Relaxed structures from a DFT study of SiH2(NHtBu)2 adsorbed on hydroxylated bixbyite Y2O3(111), with 3.1 bridging OH per nm²

They can include metastable forms and reference structures, such as a clean host or a free molecule. Learned potentials proposed many of the starting structures, and made any amorphous part.

A slab (C8H34N2O78SiY48), relaxed in r2SCAN+rVV10 with the first 49 atoms held:
171
Lattice="14.9658 0 0 -7.4829 12.9608 0 0 0 35" pbc="T T F"
H -1.825 3.313 5.002
H 5.525 9.718 5.001
H -3.696 12.884 5
H 0.259 6.599 5.153
H -1.896 9.438 5.152
H 1.629 9.884 5.155
O -1.912 3.443 5.949
O 5.454 9.578 5.948
O -3.539 12.895 5.947
O 0.044 6.606 6.089
O -1.782 9.615 6.089
O 1.737 9.692 6.09
O 3.625 6.319 6.573
O -3.821 6.657 6.573
O 0.195 12.936 6.573
O 10.947 0.073 6.771
O 9.253 3.142 6.771
O 2.075 3.438 6.77
O 5.58 3.372 6.772
O 7.615 6.438 6.772
O 9.425 9.44 6.77
Y -1.958 5.545 7.085
Y 3.656 8.487 7.086
Y -1.699 11.879 7.085
Y 3.739 2.058 7.239
Y 7.326 2.067 7.162
Y 11.31 2.204 7.24
Y 9.509 5.306 7.162
Y 5.612 5.577 7.162
Y 7.397 8.688 7.24
Y 1.765 5.472 7.426
Y -0.001 8.637 7.362
Y -3.624 8.691 7.426
Y 1.857 11.748 7.427
Y 0.221 2.395 7.503
Y -5.519 11.567 7.505
Y 5.295 11.95 7.504
O 1.839 0.818 7.775
O 13.335 1.179 7.775
O 7.274 10.954 7.776
O 5.481 0.798 8.087
O 11.531 4.343 8.086
O -0.264 4.528 8.118
O 5.435 7.81 8.087
O 3.69 10.464 8.118
O -3.429 10.92 8.118
O -1.657 7.545 8.301
O 1.773 7.75 8.301
O -0.12 10.617 8.302
O 7.582 2.305 9.307
O 5.717 5.24 9.3
O 9.178 5.386 9.305
O 11.036 1.93 9.484
O 3.645 2.438 9.469
O 7.774 8.583 9.469
O 2.04 5.154 9.642
O -4.047 8.606 9.634
O 1.992 12.142 9.648
O 0.233 2.161 9.74
O -5.738 11.682 9.733
O 5.499 12.083 9.735
Y 2.106 0.944 10.109
Y 13.1 1.343 10.103
Y 7.248 10.662 10.106
Y 5.623 1.335 10.187
Y 11.003 4.195 10.201
Y 5.832 7.418 10.185
Y 0.016 4.335 10.346
Y -3.74 10.789 10.322
Y 3.731 10.792 10.324
Y 7.488 4.311 10.358
Y 9.136 1.211 10.491
Y 3.98 4.435 10.461
Y 1.882 7.285 10.534
Y 9.331 7.292 10.463
Y -2.126 7.684 10.527
Y 0.223 10.925 10.544
O -0.229 6.513 10.889
O 1.976 9.502 10.929
O -1.754 9.899 10.918
O 4.032 0.015 10.996
O 12.953 3.471 11.037
O 5.486 9.457 11.005
O 7.193 0.055 11.191
O 11.291 6.197 11.195
O 3.944 6.696 11.175
O 5.796 3.222 11.382
O 9.283 3.391 11.396
O 7.383 6.329 11.378
O 1.652 1.097 12.335
O 7.603 10.977 12.336
O 13.198 0.871 12.352
O 3.433 4.262 12.528
O -4.052 10.658 12.52
O 3.763 11.125 12.533
O 9.539 0.827 12.591
O 0.258 4.204 12.625
O 9.426 7.87 12.554
O -1.907 7.787 12.844
O 1.633 7.415 12.899
O 0.199 10.636 12.852
Y -1.696 3.05 13.218
Y -0.239 6.339 13.153
Y 2.18 9.646 13.164
Y 5.614 9.851 13.215
Y -1.982 10.018 13.168
Y -3.862 12.892 13.201
Y -7.463 12.944 13.288
Y 3.688 6.388 13.433
Y -3.864 6.698 13.44
Y 0.091 12.902 13.425
Y 9.37 3.068 13.546
Y 5.462 3.317 13.533
Y 7.61 6.585 13.53
Y 11.313 0.129 13.575
Y 1.999 3.074 13.591
Y 9.141 9.761 13.558
O 7.367 2.196 13.917
O -2.241 5.138 13.896
O 9.357 5.292 13.916
O 5.722 5.485 13.899
O 4.011 8.551 13.864
O -1.942 12.142 13.866
O 3.844 1.943 14.065
O 11.381 2.305 14.071
O 7.265 8.682 14.102
O 0.036 1.935 14.537
O -5.695 11.98 14.549
O 5.74 11.891 14.552
O -3.998 8.827 14.669
O 2.029 11.967 14.703
O 2.394 4.986 14.886
H -0.132 8.84 14.947
H -0.25 2.189 15.422
H 5.856 11.716 15.489
H -5.58 12.183 15.48
H -1.172 3.946 15.571
Si -2.028 5.25 15.58
H -2.904 6.58 15.603
H -1.778 8.59 15.582
H -3.864 8.651 15.603
N -0.488 6.225 15.738
H 1.959 11.832 15.652
H 2.434 5.097 15.838
H 0.273 5.572 15.914
H 1.798 7.593 15.889
C -0.727 8.689 15.859
H 10.32 2.497 16.305
H 12.696 2.055 16.382
H -0.603 9.574 16.489
C -0.256 7.426 16.585
N 11.873 4.671 16.822
C 1.247 7.555 16.834
H 11.126 5.329 17.008
C 10.307 2.867 17.333
C 12.745 2.411 17.413
H 9.517 3.616 17.433
H 1.619 6.704 17.413
H 1.467 8.462 17.403
H -1.219 2.796 17.615
C 11.679 3.478 17.652
H -2.059 7.255 17.787
C -0.98 7.318 17.93
H 10.074 2.035 18.003
H 12.558 1.569 18.084
H -0.663 6.415 18.456
H -0.759 8.183 18.561
C 11.716 3.897 19.127
H 10.954 4.655 19.326
H -2.276 4.325 19.373
H 11.529 3.047 19.788

A slab (C8H34N2O78SiY48), relaxed in r2SCAN+rVV10 with the first 49 atoms held:
171
Lattice="14.9658 0 0 -7.4829 12.9608 0 0 0 35" pbc="T T F"
H -1.825 3.313 5.002
H 5.525 9.718 5.001
H -3.696 12.884 5
H 0.259 6.599 5.153
H -1.896 9.438 5.152
H 1.629 9.884 5.155
O -1.912 3.443 5.949
O 5.454 9.578 5.948
O -3.539 12.895 5.947
O 0.044 6.606 6.089
O -1.782 9.615 6.089
O 1.737 9.692 6.09
O 3.625 6.319 6.573
O -3.821 6.657 6.573
O 0.195 12.936 6.573
O 10.947 0.073 6.771
O 9.253 3.142 6.771
O 2.075 3.438 6.77
O 5.58 3.372 6.772
O 7.615 6.438 6.772
O 9.425 9.44 6.77
Y -1.958 5.545 7.085
Y 3.656 8.487 7.086
Y -1.699 11.879 7.085
Y 3.739 2.058 7.239
Y 7.326 2.067 7.162
Y 11.31 2.204 7.24
Y 9.509 5.306 7.162
Y 5.612 5.577 7.162
Y 7.397 8.688 7.24
Y 1.765 5.472 7.426
Y -0.001 8.637 7.362
Y -3.624 8.691 7.426
Y 1.857 11.748 7.427
Y 0.221 2.395 7.503
Y -5.519 11.567 7.505
Y 5.295 11.95 7.504
O 1.839 0.818 7.775
O 13.335 1.179 7.775
O 7.274 10.954 7.776
O 5.481 0.798 8.087
O 11.531 4.343 8.086
O -0.264 4.528 8.118
O 5.435 7.81 8.087
O 3.69 10.464 8.118
O -3.429 10.92 8.118
O -1.657 7.545 8.301
O 1.773 7.75 8.301
O -0.12 10.617 8.302
O 7.566 2.331 9.299
O 5.706 5.251 9.307
O 9.176 5.41 9.308
O 11.028 1.935 9.468
O 3.641 2.44 9.47
O 7.773 8.588 9.484
O 2.048 5.148 9.634
O -4.03 8.612 9.649
O 1.998 12.149 9.643
O 0.23 2.143 9.731
O -5.734 11.678 9.737
O 5.491 12.077 9.74
Y 2.105 0.942 10.106
Y 13.09 1.347 10.108
Y 7.25 10.669 10.105
Y 5.621 1.341 10.185
Y 10.995 4.201 10.187
Y 5.826 7.429 10.202
Y 0.003 4.318 10.318
Y -3.73 10.791 10.328
Y 3.717 10.802 10.346
Y 7.483 4.327 10.358
Y 9.131 1.228 10.461
Y 3.979 4.432 10.468
Y 1.883 7.274 10.523
Y 9.346 7.304 10.491
Y -2.091 7.689 10.547
Y 0.23 10.95 10.532
O -0.219 6.481 10.917
O 1.954 9.498 10.881
O -1.735 9.915 10.93
O 4.029 0.019 11.006
O 12.93 3.476 10.995
O 5.481 9.48 11.037
O 7.191 0.073 11.171
O 11.322 6.201 11.194
O 3.943 6.679 11.196
O 5.789 3.228 11.382
O 9.274 3.407 11.382
O 7.383 6.342 11.396
O 13.183 0.875 12.334
O 1.656 1.097 12.338
O 7.612 10.991 12.352
O 9.554 0.841 12.532
O 0.271 4.102 12.512
O -4.028 10.653 12.54
O 3.431 4.229 12.562
O 9.476 7.845 12.59
O 3.707 11.08 12.624
O 1.672 7.418 12.849
O -1.817 7.813 12.869
O 0.25 10.684 12.869
Y 2.1 9.576 13.143
Y -1.759 3.158 13.2
Y -0.202 6.212 13.162
Y -1.946 10.027 13.169
Y 5.687 9.967 13.219
Y -3.857 12.895 13.216
Y 0.004 0.022 13.287
Y 7.587 -0.001 13.426
Y 3.606 6.27 13.441
Y -3.738 6.587 13.429
Y 9.36 3.073 13.533
Y 5.455 3.298 13.534
Y 7.622 6.579 13.545
Y 11.301 0.185 13.589
Y 1.935 3.036 13.565
Y 9.198 9.728 13.579
O 7.356 2.213 13.905
O -2.069 5.196 13.86
O 9.379 5.281 13.917
O 5.7 5.459 13.916
O 4.152 8.457 13.884
O -1.926 12.163 13.861
O 3.81 1.951 14.105
O 11.354 2.346 14.074
O 7.276 8.701 14.079
O 5.787 12.026 14.537
O -0.05 2.034 14.55
O 1.783 5.113 14.643
O -5.688 11.985 14.552
O -3.916 8.716 14.711
O 1.964 12.481 14.896
H -0.38 9.07 15.283
H 5.714 11.65 15.42
H -0.287 2.029 15.481
H -5.596 12.174 15.489
H 1.856 5.361 15.568
H 3.304 7.133 15.574
Si 3.953 8.577 15.574
H 4.656 9.97 15.553
H -3.748 8.725 15.657
N 2.318 9.387 15.706
H 2.479 10.396 15.744
H 0.015 10.711 15.847
H 1.872 12.578 15.847
H 0.871 7.099 16.025
C -0.08 9.668 16.155
H 7.577 7.665 16.363
H 6.834 9.969 16.378
C 1.247 9.12 16.698
N 4.936 7.994 16.885
H -0.874 9.592 16.904
C 1.066 7.629 16.96
H 4.75 7.018 17.078
H 1.953 7.191 17.418
C 7.274 7.522 17.404
C 6.489 9.875 17.41
H 7.008 6.473 17.556
H 0.215 7.479 17.627
H 5.662 10.568 17.581
C 6.075 8.434 17.698
H 1.668 10.904 17.864
C 1.588 9.824 18.015
H 8.124 7.755 18.052
H 7.309 10.147 18.08
H 2.547 9.459 18.389
H 0.824 9.646 18.775
C 5.696 8.312 19.179
H 5.39 7.289 19.412
H 4.861 8.976 19.411
H 6.537 8.57 19.828

A slab (C8H34N2O78SiY48), relaxed in r2SCAN+rVV10 with the first 49 atoms held:
171
Lattice="14.9658 0 0 -7.4829 12.9608 0 0 0 35" pbc="T T F"
H -1.825 3.313 5.002
H 5.525 9.718 5.001
H -3.696 12.884 5
H 0.259 6.599 5.153
H -1.896 9.438 5.152
H 1.629 9.884 5.155
O -1.912 3.443 5.949
O 5.454 9.578 5.948
O -3.539 12.895 5.947
O 0.044 6.606 6.089
O -1.782 9.615 6.089
O 1.737 9.692 6.09
O 3.625 6.319 6.573
O -3.821 6.657 6.573
O 0.195 12.936 6.573
O 10.947 0.073 6.771
O 9.253 3.142 6.771
O 2.075 3.438 6.77
O 5.58 3.372 6.772
O 7.615 6.438 6.772
O 9.425 9.44 6.77
Y -1.958 5.545 7.085
Y 3.656 8.487 7.086
Y -1.699 11.879 7.085
Y 3.739 2.058 7.239
Y 7.326 2.067 7.162
Y 11.31 2.204 7.24
Y 9.509 5.306 7.162
Y 5.612 5.577 7.162
Y 7.397 8.688 7.24
Y 1.765 5.472 7.426
Y -0.001 8.637 7.362
Y -3.624 8.691 7.426
Y 1.857 11.748 7.427
Y 0.221 2.395 7.503
Y -5.519 11.567 7.505
Y 5.295 11.95 7.504
O 1.839 0.818 7.775
O 13.335 1.179 7.775
O 7.274 10.954 7.776
O 5.481 0.798 8.087
O 11.531 4.343 8.086
O -0.264 4.528 8.118
O 5.435 7.81 8.087
O 3.69 10.464 8.118
O -3.429 10.92 8.118
O -1.657 7.545 8.301
O 1.773 7.75 8.301
O -0.12 10.617 8.302
O 7.566 2.327 9.299
O 5.709 5.251 9.306
O 9.175 5.409 9.307
O 11.028 1.934 9.469
O 3.642 2.437 9.468
O 7.772 8.588 9.484
O 2.049 5.149 9.634
O -4.032 8.611 9.648
O 1.996 12.146 9.643
O 0.232 2.147 9.732
O -5.736 11.678 9.736
O 5.491 12.078 9.741
Y 2.105 0.942 10.105
Y 13.092 1.348 10.109
Y 7.249 10.668 10.104
Y 5.622 1.337 10.185
Y 10.994 4.198 10.187
Y 5.828 7.427 10.202
Y 0.005 4.324 10.322
Y -3.732 10.791 10.324
Y 3.717 10.803 10.347
Y 7.484 4.325 10.358
Y 9.131 1.225 10.461
Y 3.981 4.43 10.463
Y 1.887 7.274 10.526
Y 9.345 7.302 10.491
Y -2.094 7.687 10.543
Y 0.229 10.944 10.535
O -0.217 6.488 10.918
O 1.953 9.501 10.889
O -1.738 9.917 10.929
O 4.029 0.018 11.005
O 12.933 3.48 10.995
O 5.479 9.478 11.037
O 7.191 0.064 11.175
O 11.318 6.197 11.191
O 3.949 6.675 11.195
O 5.789 3.225 11.378
O 9.274 3.404 11.382
O 7.384 6.34 11.396
O 13.186 0.878 12.334
O 1.654 1.093 12.335
O 7.608 10.99 12.352
O 9.554 0.838 12.528
O 0.275 4.119 12.52
O -4.037 10.653 12.533
O 3.433 4.223 12.554
O 9.476 7.843 12.591
O 3.709 11.079 12.626
O 1.688 7.411 12.844
O -1.832 7.811 12.852
O 0.241 10.663 12.899
Y -1.754 3.166 13.2
Y -0.206 6.232 13.168
Y 2.109 9.579 13.152
Y -1.964 10.022 13.164
Y 5.686 9.964 13.219
Y -3.859 12.893 13.215
Y 0.001 0.022 13.288
Y 3.61 6.261 13.439
Y -3.74 6.584 13.424
Y 0.103 12.957 13.433
Y 9.358 3.068 13.533
Y 5.454 3.294 13.53
Y 7.62 6.576 13.546
Y 11.3 0.191 13.59
Y 1.938 3.032 13.559
Y 9.194 9.728 13.575
O 7.351 2.209 13.898
O -2.065 5.204 13.866
O 9.377 5.278 13.916
O 5.7 5.453 13.915
O 4.15 8.446 13.894
O -1.932 12.155 13.864
O 3.811 1.947 14.102
O 11.357 2.354 14.065
O 7.275 8.699 14.073
O -0.048 2.035 14.548
O 5.786 12.023 14.537
O -5.689 11.982 14.551
O 1.833 5.082 14.669
O -3.9 8.73 14.703
H -0.101 8.43 14.947
O 1.964 12.542 14.888
H 5.712 11.648 15.421
H -0.282 2.034 15.48
H -5.596 12.17 15.489
H 1.919 5.286 15.603
H 0.928 7.125 15.588
H 3.233 7.154 15.602
Si 3.949 8.576 15.578
H 4.654 9.968 15.565
H -3.749 8.736 15.652
N 2.337 9.426 15.738
H 1.847 12.522 15.84
C 0.32 7.99 15.861
H 2.522 10.411 15.911
H 0.007 10.721 15.894
H 7.638 7.676 16.308
H 6.848 9.96 16.382
H -0.511 7.661 16.489
C 1.182 9.027 16.587
N 4.979 7.946 16.824
C 0.32 10.265 16.838
H 4.778 6.973 17.016
C 7.324 7.487 17.338
H 7.067 6.429 17.445
C 6.508 9.828 17.411
H -0.572 10.004 17.412
H 0.874 11.014 17.412
H 5.674 10.506 17.607
C 6.111 8.374 17.653
H 2.238 7.554 17.786
C 1.639 8.454 17.931
H 8.162 7.703 18.006
H 7.327 10.087 18.087
H 2.26 9.181 18.459
H 0.78 8.208 18.561
C 5.727 8.202 19.128
H 5.446 7.165 19.33
H 4.873 8.837 19.372
H 6.558 8.462 19.79

A slab (C8H34N2O78SiY48), relaxed in r2SCAN+rVV10 with the first 49 atoms held:
171
Lattice="14.9658 0 0 -7.4829 12.9608 0 0 0 35" pbc="T T F"
H -1.825 3.313 5.002
H 5.525 9.718 5.001
H -3.696 12.884 5
H 0.259 6.599 5.153
H -1.896 9.438 5.152
H 1.629 9.884 5.155
O -1.912 3.443 5.949
O 5.454 9.578 5.948
O -3.539 12.895 5.947
O 0.044 6.606 6.089
O -1.782 9.615 6.089
O 1.737 9.692 6.09
O 3.625 6.319 6.573
O -3.821 6.657 6.573
O 0.195 12.936 6.573
O 10.947 0.073 6.771
O 9.253 3.142 6.771
O 2.075 3.438 6.77
O 5.58 3.372 6.772
O 7.615 6.438 6.772
O 9.425 9.44 6.77
Y -1.958 5.545 7.085
Y 3.656 8.487 7.086
Y -1.699 11.879 7.085
Y 3.739 2.058 7.239
Y 7.326 2.067 7.162
Y 11.31 2.204 7.24
Y 9.509 5.306 7.162
Y 5.612 5.577 7.162
Y 7.397 8.688 7.24
Y 1.765 5.472 7.426
Y -0.001 8.637 7.362
Y -3.624 8.691 7.426
Y 1.857 11.748 7.427
Y 0.221 2.395 7.503
Y -5.519 11.567 7.505
Y 5.295 11.95 7.504
O 1.839 0.818 7.775
O 13.335 1.179 7.775
O 7.274 10.954 7.776
O 5.481 0.798 8.087
O 11.531 4.343 8.086
O -0.264 4.528 8.118
O 5.435 7.81 8.087
O 3.69 10.464 8.118
O -3.429 10.92 8.118
O -1.657 7.545 8.301
O 1.773 7.75 8.301
O -0.12 10.617 8.302
O 7.564 2.321 9.305
O 5.693 5.246 9.313
O 9.172 5.397 9.306
O 11.025 1.926 9.473
O 3.636 2.447 9.48
O 7.779 8.582 9.478
O 2.054 5.168 9.647
O -4.033 8.606 9.643
O 1.99 12.149 9.641
O 0.229 2.151 9.73
O -5.739 11.683 9.732
O 5.497 12.076 9.735
Y 2.095 0.946 10.116
Y 13.094 1.343 10.11
Y 7.254 10.669 10.094
Y 5.612 1.341 10.188
Y 10.991 4.189 10.186
Y 5.842 7.416 10.191
Y 0.004 4.329 10.319
Y -3.74 10.79 10.322
Y 3.714 10.797 10.329
Y 7.482 4.318 10.361
Y 9.126 1.218 10.477
Y 3.971 4.44 10.491
Y 9.354 7.295 10.486
Y -2.09 7.682 10.545
Y 0.216 10.935 10.532
Y 1.885 7.313 10.55
O -0.198 6.496 10.927
O 1.954 9.53 10.915
O -1.758 9.905 10.913
O 4.018 0.024 11.008
O 12.928 3.47 10.998
O 5.49 9.458 11.007
O 7.181 0.063 11.177
O 11.327 6.188 11.185
O 3.953 6.708 11.237
O 5.778 3.228 11.392
O 9.27 3.395 11.387
O 7.398 6.335 11.385
O 13.182 0.861 12.342
O 7.61 10.986 12.343
O 1.629 1.097 12.356
O 0.267 4.095 12.505
O -4.054 10.659 12.524
O 9.539 0.832 12.563
O 3.427 4.277 12.598
O 9.496 7.835 12.585
O 3.765 11.079 12.553
O 0.175 10.644 12.849
O 1.691 7.5 12.88
O -1.824 7.802 12.864
Y -1.764 3.152 13.205
Y -0.174 6.219 13.175
Y 2.114 9.707 13.213
Y 5.704 9.919 13.163
Y -1.985 10.01 13.155
Y -3.875 12.902 13.218
Y 14.951 -0.001 13.32
Y 3.604 6.332 13.444
Y -3.725 6.573 13.421
Y 0.073 12.919 13.418
Y 9.358 3.05 13.539
Y 5.452 3.315 13.544
Y 7.641 6.568 13.535
Y 11.315 0.142 13.566
Y 1.92 3.062 13.578
Y 9.196 9.72 13.573
O 7.347 2.196 13.915
O -2.053 5.192 13.861
O 9.393 5.262 13.916
O 5.703 5.491 13.875
O -1.957 12.15 13.868
O 7.284 8.679 14.039
O 3.798 1.969 14.095
O 11.353 2.308 14.083
O 4.081 8.591 14.092
O 5.756 11.895 14.514
O -0.061 2.029 14.565
O 1.688 5.199 14.583
O -5.689 11.973 14.559
O 1.96 12.051 14.621
O -3.898 8.731 14.697
H 1.864 5.648 15.419
H 5.51 11.476 15.359
H -0.3 2.054 15.495
H 2.445 9.355 15.538
H 1.932 11.644 15.49
H -5.592 12.156 15.497
H -3.738 8.745 15.644
Si 3.898 8.633 15.791
H 5.229 7.927 16.037
H 3.788 4.624 16.193
H 5.176 5.697 16.432
N 2.954 7.248 16.438
H 3.472 12.664 16.414
H 1.995 7.532 16.612
N 4.509 10.079 16.67
C 4.32 5.239 16.927
H 5.448 9.828 16.962
H 5.099 12.716 17.121
H 1.817 10.808 17.162
H 1.601 5.059 17.309
C 4.057 12.45 17.311
C 3.388 6.303 17.507
H 4.68 4.573 17.716
C 3.936 10.972 17.712
C 2.473 10.65 18.018
H 11.167 0.142 18.105
C 2.14 5.623 18.076
H 4.994 7.535 18.284
H 2.362 9.607 18.318
H 1.456 6.363 18.502
C 4.103 7.027 18.653
H 5.798 11.009 18.827
H 2.12 11.286 18.833
H 2.416 4.925 18.869
C 4.743 10.777 19.001
H 3.441 7.768 19.106
H 4.672 9.746 19.35
H 4.402 6.32 19.431
H 4.383 11.438 19.793
